Relaxed structures from a DFT study of these cases:
- SiHCl3 adsorbed on bare Si0.5Ge0.5(100), with buckled dimers (p(2×2))
- the reaction SiHCl3 → SiHCl2* + Cl* on bare Si0.5Ge0.5(100), with buckled dimers (p(2×2))

They can include metastable forms and reference structures, such as a clean host or a free molecule. Learned potentials proposed many of the starting structures, and made any amorphous part.

A slab (Cl3Ge28H17Si29), relaxed in r2SCAN+rVV10 with the first 32 atoms held:
77
Lattice="11.0667 0 0 0 11.0667 0 0 0 27.5" pbc="T T F"
H 3.598 0.842 6.015
H 9.121 0.841 6.006
H 4.704 1.916 6.021
H 10.257 1.954 6.036
H 0.807 3.582 6.037
H 6.372 3.599 6.017
H 1.93 4.685 6.029
H 7.483 4.721 6.046
H 9.133 6.326 6.044
H 3.584 6.371 6
H 4.724 7.488 6.036
H 10.237 7.505 6.044
H 0.831 9.102 6.049
H 6.342 9.119 6.042
H 1.928 10.234 6.017
H 7.467 10.225 6.018
Ge 2.767 0 6.959
Ge 8.3 0 6.959
Si 0 2.767 6.959
Ge 5.533 2.767 6.959
Ge 2.767 5.533 6.959
Si 8.3 5.533 6.959
Si 0 8.3 6.959
Si 5.533 8.3 6.959
Si 1.383 1.383 8.343
Ge 6.917 1.383 8.343
Si 4.15 4.15 8.343
Ge 9.683 4.15 8.343
Si 1.383 6.917 8.343
Si 6.917 6.917 8.343
Ge 4.15 9.683 8.343
Ge 9.683 9.683 8.343
Si 2.711 2.829 9.673
Si 0.043 5.525 9.701
Ge 5.545 5.516 9.724
Ge 2.772 8.251 9.739
Si 8.241 8.327 9.687
Si 5.538 11.063 9.718
Ge 0.008 0.031 9.764
Ge 8.348 2.715 9.786
Ge 4.098 1.409 10.985
Ge 9.647 6.918 10.97
Si 1.422 9.681 11.043
Si 1.351 4.147 11.138
Si 6.955 4.137 11.055
Si 9.731 1.378 11.238
Ge 4.183 6.897 11.229
Ge 6.887 9.687 11.176
Si 8.284 5.542 12.345
Ge 5.537 2.779 12.412
Ge 11.057 8.326 12.385
Si 2.769 11.052 12.355
Si 0.037 2.768 12.573
Ge 2.726 5.492 12.629
Si 5.539 8.304 12.638
Ge 8.34 11.055 12.653
Si 1.477 1.326 13.827
Si 7.023 6.874 13.836
Si 4.058 9.73 13.85
Ge 9.609 4.197 13.873
Ge 6.986 1.529 14.036
Ge 4.062 3.984 14.046
Ge 1.446 7.084 14.012
Si 9.634 9.509 13.981
Si 4.86 0.696 14.633
Si 0.636 10.361 14.596
Si 6.176 4.851 14.667
Si 10.385 6.301 14.655
Ge 3.112 2.169 15.515
Ge 8.651 7.814 15.473
Ge 2.384 8.887 15.489
Ge 7.903 3.321 15.559
Cl 5.319 6.801 17.22
Cl 2.284 5.438 17.365
Si 4.075 5.601 18.306
Cl 4.938 3.777 18.488
H 3.879 6.198 19.63

A slab (Cl3Ge28H17Si29), relaxed in r2SCAN+rVV10 with the first 32 atoms held:
77
Lattice="11.0667 0 0 0 11.0667 0 0 0 27.5" pbc="T T F"
H 3.598 0.842 6.015
H 9.121 0.841 6.006
H 4.704 1.916 6.021
H 10.257 1.954 6.036
H 0.807 3.582 6.037
H 6.372 3.599 6.017
H 1.93 4.685 6.029
H 7.483 4.721 6.046
H 9.133 6.326 6.044
H 3.584 6.371 6
H 4.724 7.488 6.036
H 10.237 7.505 6.044
H 0.831 9.102 6.049
H 6.342 9.119 6.042
H 1.928 10.234 6.017
H 7.467 10.225 6.018
Ge 2.767 0 6.959
Ge 8.3 0 6.959
Si 0 2.767 6.959
Ge 5.533 2.767 6.959
Ge 2.767 5.533 6.959
Si 8.3 5.533 6.959
Si 0 8.3 6.959
Si 5.533 8.3 6.959
Si 1.383 1.383 8.343
Ge 6.917 1.383 8.343
Si 4.15 4.15 8.343
Ge 9.683 4.15 8.343
Si 1.383 6.917 8.343
Si 6.917 6.917 8.343
Ge 4.15 9.683 8.343
Ge 9.683 9.683 8.343
Si 2.717 2.82 9.673
Si 0.044 5.523 9.702
Ge 5.533 5.528 9.721
Ge 2.771 8.257 9.746
Si 8.244 8.323 9.684
Si 5.541 11.055 9.713
Ge 0.012 0.026 9.769
Ge 8.345 2.726 9.785
Ge 4.098 1.386 10.98
Si 6.938 4.146 11.044
Ge 9.643 6.914 10.971
Si 1.367 4.151 11.134
Si 1.417 9.672 11.066
Si 9.731 1.386 11.231
Ge 4.179 6.908 11.245
Ge 6.886 9.679 11.172
Si 8.235 5.578 12.33
Ge 5.503 2.792 12.366
Ge 11.044 8.309 12.4
Si 2.762 11.056 12.378
Si 0.06 2.759 12.559
Ge 2.736 5.483 12.645
Ge 8.362 11.037 12.632
Si 5.547 8.313 12.661
Ge 9.654 4.263 13.777
Si 1.506 1.362 13.863
Ge 6.887 1.442 13.946
Si 7.046 6.905 13.874
Si 4.033 9.713 13.879
Ge 4.152 3.996 14
Ge 1.428 7.065 14.028
Si 9.666 9.527 13.988
Si 0.659 10.393 14.623
Si 4.763 0.697 14.678
Si 10.361 6.335 14.721
Si 6.012 5.123 15.042
Ge 7.767 3.412 15.104
Ge 3.113 2.274 15.537
Ge 8.642 7.883 15.511
Ge 2.369 8.862 15.511
Cl 5.598 5.645 17.018
Cl 9.849 1.239 17.069
Si 8.708 2.954 17.225
Cl 9.952 4.518 17.728
H 7.786 2.752 18.361

A slab (Cl3Ge28H17Si29), relaxed in r2SCAN+rVV10 with the first 32 atoms held:
77
Lattice="11.0667 0 0 0 11.0667 0 0 0 27.5" pbc="T T F"
H 3.598 0.842 6.015
H 9.121 0.841 6.006
H 4.704 1.916 6.021
H 10.257 1.954 6.036
H 0.807 3.582 6.037
H 6.372 3.599 6.017
H 1.93 4.685 6.029
H 7.483 4.721 6.046
H 9.133 6.326 6.044
H 3.584 6.371 6
H 4.724 7.488 6.036
H 10.237 7.505 6.044
H 0.831 9.102 6.049
H 6.342 9.119 6.042
H 1.928 10.234 6.017
H 7.467 10.225 6.018
Ge 2.767 0 6.959
Ge 8.3 0 6.959
Si 0 2.767 6.959
Ge 5.533 2.767 6.959
Ge 2.767 5.533 6.959
Si 8.3 5.533 6.959
Si 0 8.3 6.959
Si 5.533 8.3 6.959
Si 1.383 1.383 8.343
Ge 6.917 1.383 8.343
Si 4.15 4.15 8.343
Ge 9.683 4.15 8.343
Si 1.383 6.917 8.343
Si 6.917 6.917 8.343
Ge 4.15 9.683 8.343
Ge 9.683 9.683 8.343
Si 2.71 2.829 9.674
Si 0.042 5.525 9.704
Ge 5.544 5.515 9.724
Ge 2.77 8.253 9.74
Si 8.242 8.325 9.685
Si 5.539 11.061 9.716
Ge 0.01 0.033 9.764
Ge 8.351 2.718 9.786
Ge 4.097 1.406 10.981
Ge 9.646 6.921 10.975
Si 1.421 9.682 11.048
Si 1.351 4.145 11.142
Si 6.96 4.142 11.056
Si 9.738 1.385 11.236
Ge 4.174 6.891 11.227
Ge 6.887 9.683 11.172
Ge 5.547 2.77 12.4
Si 8.281 5.548 12.355
Ge 11.065 8.32 12.388
Si 2.772 11.054 12.359
Si 0.041 2.771 12.586
Ge 2.722 5.487 12.637
Si 5.533 8.294 12.628
Ge 8.355 11.051 12.633
Si 1.486 1.325 13.841
Si 7.012 6.884 13.85
Si 4.048 9.705 13.844
Ge 9.598 4.204 13.878
Ge 7.001 1.514 14.014
Ge 4.079 3.979 14.037
Ge 1.42 7.073 14.017
Si 9.639 9.513 13.969
Si 4.894 0.651 14.612
Si 6.194 4.839 14.649
Si 0.64 10.356 14.603
Si 10.362 6.298 14.73
Ge 3.175 2.134 15.487
Ge 7.901 3.303 15.541
Ge 8.622 7.859 15.48
Ge 2.38 8.868 15.496
H 0.946 3.822 15.96
Si 1.146 4.336 17.318
Cl 2.893 5.351 17.483
Cl 10.689 5.684 17.641
Cl 1.001 2.877 18.709

A slab (Cl3Ge28H17Si29), relaxed in r2SCAN+rVV10 with the first 32 atoms held:
77
Lattice="11.0667 0 0 0 11.0667 0 0 0 27.5" pbc="T T F"
H 3.598 0.842 6.015
H 9.121 0.841 6.006
H 4.704 1.916 6.021
H 10.257 1.954 6.036
H 0.807 3.582 6.037
H 6.372 3.599 6.017
H 1.93 4.685 6.029
H 7.483 4.721 6.046
H 9.133 6.326 6.044
H 3.584 6.371 6
H 4.724 7.488 6.036
H 10.237 7.505 6.044
H 0.831 9.102 6.049
H 6.342 9.119 6.042
H 1.928 10.234 6.017
H 7.467 10.225 6.018
Ge 2.767 0 6.959
Ge 8.3 0 6.959
Si 0 2.767 6.959
Ge 5.533 2.767 6.959
Ge 2.767 5.533 6.959
Si 8.3 5.533 6.959
Si 0 8.3 6.959
Si 5.533 8.3 6.959
Si 1.383 1.383 8.343
Ge 6.917 1.383 8.343
Si 4.15 4.15 8.343
Ge 9.683 4.15 8.343
Si 1.383 6.917 8.343
Si 6.917 6.917 8.343
Ge 4.15 9.683 8.343
Ge 9.683 9.683 8.343
Si 2.711 2.826 9.67
Si 0.042 5.519 9.699
Ge 5.549 5.513 9.729
Ge 2.765 8.264 9.738
Si 8.25 8.317 9.688
Si 5.543 11.059 9.716
Ge 11.062 0.042 9.762
Ge 8.348 2.72 9.793
Ge 4.101 1.407 10.975
Ge 9.65 6.902 10.979
Si 1.402 9.688 11.037
Si 1.347 4.138 11.134
Si 6.956 4.136 11.075
Ge 4.181 6.909 11.219
Ge 6.906 9.691 11.17
Si 9.726 1.387 11.255
Si 2.728 0.026 12.328
Ge 5.53 2.766 12.414
Si 8.278 5.548 12.377
Ge 11.023 8.345 12.359
Si 0.047 2.768 12.597
Ge 2.745 5.476 12.603
Si 5.56 8.3 12.621
Ge 8.346 11.047 12.673
Si 4.097 9.795 13.758
Si 1.508 1.345 13.853
Ge 9.589 4.172 13.904
Si 7.039 6.911 13.879
Ge 1.343 6.992 13.935
Ge 6.958 1.51 14.045
Ge 4.089 4.004 14.038
Si 9.704 9.519 13.962
Si 4.823 0.733 14.711
Si 6.196 4.873 14.661
Si 10.289 6.291 14.701
Si 0.451 10.631 15
Ge 2.255 8.962 15.066
Ge 3.09 2.256 15.548
Ge 8.647 7.895 15.505
Ge 7.87 3.303 15.558
Cl 0.018 0.094 16.971
Cl 4.316 6.792 17.075
Si 3.192 8.519 17.193
Cl 4.463 10.079 17.657
H 2.272 8.359 18.336

A slab (Cl3Ge28H17Si29), relaxed in r2SCAN+rVV10 with the first 32 atoms held:
77
Lattice="11.0667 0 0 0 11.0667 0 0 0 27.5" pbc="T T F"
H 3.598 0.842 6.015
H 9.121 0.841 6.006
H 4.704 1.916 6.021
H 10.257 1.954 6.036
H 0.807 3.582 6.037
H 6.372 3.599 6.017
H 1.93 4.685 6.029
H 7.483 4.721 6.046
H 9.133 6.326 6.044
H 3.584 6.371 6
H 4.724 7.488 6.036
H 10.237 7.505 6.044
H 0.831 9.102 6.049
H 6.342 9.119 6.042
H 1.928 10.234 6.017
H 7.467 10.225 6.018
Ge 2.767 0 6.959
Ge 8.3 0 6.959
Si 0 2.767 6.959
Ge 5.533 2.767 6.959
Ge 2.767 5.533 6.959
Si 8.3 5.533 6.959
Si 0 8.3 6.959
Si 5.533 8.3 6.959
Si 1.383 1.383 8.343
Ge 6.917 1.383 8.343
Si 4.15 4.15 8.343
Ge 9.683 4.15 8.343
Si 1.383 6.917 8.343
Si 6.917 6.917 8.343
Ge 4.15 9.683 8.343
Ge 9.683 9.683 8.343
Si 2.714 2.819 9.67
Si 0.036 5.528 9.707
Ge 5.544 5.525 9.718
Ge 2.769 8.261 9.74
Si 8.24 8.323 9.691
Si 5.547 11.05 9.716
Ge 0.007 0.032 9.764
Ge 8.346 2.723 9.787
Ge 4.108 1.398 10.971
Ge 9.639 6.921 10.99
Si 1.351 4.135 11.129
Si 6.955 4.158 11.05
Si 1.42 9.687 11.052
Si 9.722 1.371 11.237
Ge 4.186 6.909 11.223
Ge 6.892 9.678 11.191
Si 2.805 11.031 12.35
Ge 5.582 2.746 12.355
Si 8.278 5.539 12.379
Ge 0.003 8.321 12.395
Si 0.023 2.77 12.568
Ge 2.716 5.502 12.598
Si 5.532 8.299 12.664
Ge 8.342 11.057 12.669
Si 1.434 1.274 13.788
Ge 4.173 4.054 13.928
Ge 9.587 4.163 13.898
Si 7.037 6.901 13.893
Si 4.036 9.718 13.871
Ge 6.916 1.516 13.985
Ge 1.419 7.045 14.013
Si 9.651 9.509 13.995
Si 0.668 10.292 14.639
Si 6.272 4.842 14.692
Si 10.368 6.26 14.68
Si 5.064 0.416 15.041
Ge 3.283 2.094 15.104
Ge 8.679 7.829 15.508
Ge 2.408 8.805 15.504
Ge 7.902 3.232 15.561
Cl 5.503 10.951 17.007
Cl 1.168 4.198 17.104
Si 2.741 2.871 17.268
Cl 4.379 3.869 18.002
H 2.344 1.858 18.267

A slab (Cl3Ge28H17Si29), relaxed in r2SCAN+rVV10 with the first 32 atoms held:
77
Lattice="11.0667 0 0 0 11.0667 0 0 0 27.5" pbc="T T F"
H 3.598 0.842 6.015
H 9.121 0.841 6.006
H 4.704 1.916 6.021
H 10.257 1.954 6.036
H 0.807 3.582 6.037
H 6.372 3.599 6.017
H 1.93 4.685 6.029
H 7.483 4.721 6.046
H 9.133 6.326 6.044
H 3.584 6.371 6
H 4.724 7.488 6.036
H 10.237 7.505 6.044
H 0.831 9.102 6.049
H 6.342 9.119 6.042
H 1.928 10.234 6.017
H 7.467 10.225 6.018
Ge 2.767 0 6.959
Ge 8.3 0 6.959
Si 0 2.767 6.959
Ge 5.533 2.767 6.959
Ge 2.767 5.533 6.959
Si 8.3 5.533 6.959
Si 0 8.3 6.959
Si 5.533 8.3 6.959
Si 1.383 1.383 8.343
Ge 6.917 1.383 8.343
Si 4.15 4.15 8.343
Ge 9.683 4.15 8.343
Si 1.383 6.917 8.343
Si 6.917 6.917 8.343
Ge 4.15 9.683 8.343
Ge 9.683 9.683 8.343
Si 2.709 2.828 9.673
Si 0.041 5.525 9.703
Ge 5.545 5.515 9.724
Ge 2.77 8.253 9.739
Si 8.242 8.324 9.685
Si 5.539 11.062 9.716
Ge 0.01 0.033 9.763
Ge 8.351 2.717 9.787
Ge 4.096 1.407 10.981
Ge 9.643 6.919 10.975
Si 1.421 9.683 11.046
Si 1.348 4.143 11.141
Si 6.961 4.142 11.058
Si 9.739 1.385 11.237
Ge 4.175 6.892 11.225
Ge 6.888 9.684 11.172
Ge 5.546 2.771 12.4
Si 8.283 5.545 12.362
Ge 11.06 8.324 12.382
Si 2.772 11.053 12.36
Si 0.042 2.768 12.59
Ge 2.719 5.488 12.631
Si 5.535 8.295 12.626
Ge 8.356 11.051 12.636
Si 1.491 1.327 13.845
Si 4.047 9.7 13.844
Ge 9.599 4.196 13.889
Si 7.015 6.892 13.85
Ge 6.999 1.514 14.013
Ge 4.077 3.986 14.034
Ge 1.414 7.075 14.006
Si 9.645 9.516 13.971
Si 4.896 0.646 14.61
Si 6.19 4.849 14.637
Si 0.646 10.36 14.613
Si 10.359 6.297 14.722
Ge 3.183 2.136 15.484
Ge 7.882 3.311 15.542
Ge 8.627 7.86 15.483
Ge 2.382 8.858 15.496
H 1.445 4.327 15.952
Si 0.964 4.1 17.319
Cl 0.028 2.308 17.488
Cl 10.642 5.574 17.676
Cl 2.444 4.289 18.683

A slab (Cl3Ge28H17Si29), relaxed in r2SCAN+rVV10 with the first 32 atoms held:
77
Lattice="11.0667 0 0 0 11.0667 0 0 0 27.5" pbc="T T F"
H 3.598 0.842 6.015
H 9.121 0.841 6.005
H 4.704 1.916 6.021
H 10.257 1.954 6.036
H 0.807 3.582 6.037
H 6.372 3.599 6.017
H 1.93 4.685 6.029
H 7.483 4.721 6.046
H 9.133 6.326 6.044
H 3.584 6.371 6
H 4.724 7.489 6.036
H 10.237 7.505 6.044
H 0.831 9.102 6.049
H 6.342 9.119 6.042
H 1.928 10.234 6.017
H 7.467 10.225 6.018
Ge 2.767 0 6.959
Ge 8.3 0 6.959
Si 0 2.767 6.959
Ge 5.533 2.767 6.959
Ge 2.767 5.533 6.959
Si 8.3 5.533 6.959
Si 0 8.3 6.959
Si 5.533 8.3 6.959
Si 1.383 1.383 8.343
Ge 6.917 1.383 8.343
Si 4.15 4.15 8.343
Ge 9.683 4.15 8.343
Si 1.383 6.917 8.343
Si 6.917 6.917 8.343
Ge 4.15 9.683 8.343
Ge 9.683 9.683 8.343
Si 2.71 2.83 9.673
Si 0.041 5.527 9.702
Ge 5.544 5.518 9.724
Ge 2.771 8.252 9.738
Si 8.242 8.326 9.688
Si 5.541 11.063 9.716
Ge 0.008 0.031 9.764
Ge 8.35 2.714 9.785
Ge 4.104 1.413 10.979
Ge 9.648 6.923 10.978
Si 1.423 9.68 11.044
Si 1.347 4.146 11.138
Si 6.962 4.143 11.052
Si 9.73 1.377 11.24
Ge 4.18 6.899 11.228
Ge 6.886 9.685 11.176
Si 2.777 11.056 12.345
Ge 5.545 2.784 12.405
Si 8.287 5.541 12.352
Ge 11.06 8.329 12.395
Si 0.038 2.763 12.575
Ge 2.719 5.497 12.626
Si 5.532 8.307 12.639
Ge 8.341 11.05 12.655
Si 1.485 1.314 13.811
Si 7.009 6.872 13.841
Ge 9.61 4.19 13.879
Si 4.047 9.731 13.854
Ge 6.976 1.52 14.03
Ge 4.049 3.984 14.042
Ge 1.443 7.085 14.024
Si 9.635 9.504 13.987
Si 4.848 0.696 14.64
Si 6.169 4.835 14.64
Si 0.627 10.371 14.638
Si 10.381 6.296 14.658
Ge 3.099 2.175 15.509
Ge 7.885 3.32 15.537
Ge 8.644 7.804 15.473
Ge 2.39 8.88 15.519
H 8.346 10.996 16.637
Cl 10.853 1.268 17.128
Si 9.215 0.229 17.783
Cl 9.874 9.578 18.633
Cl 8.215 1.338 19.15
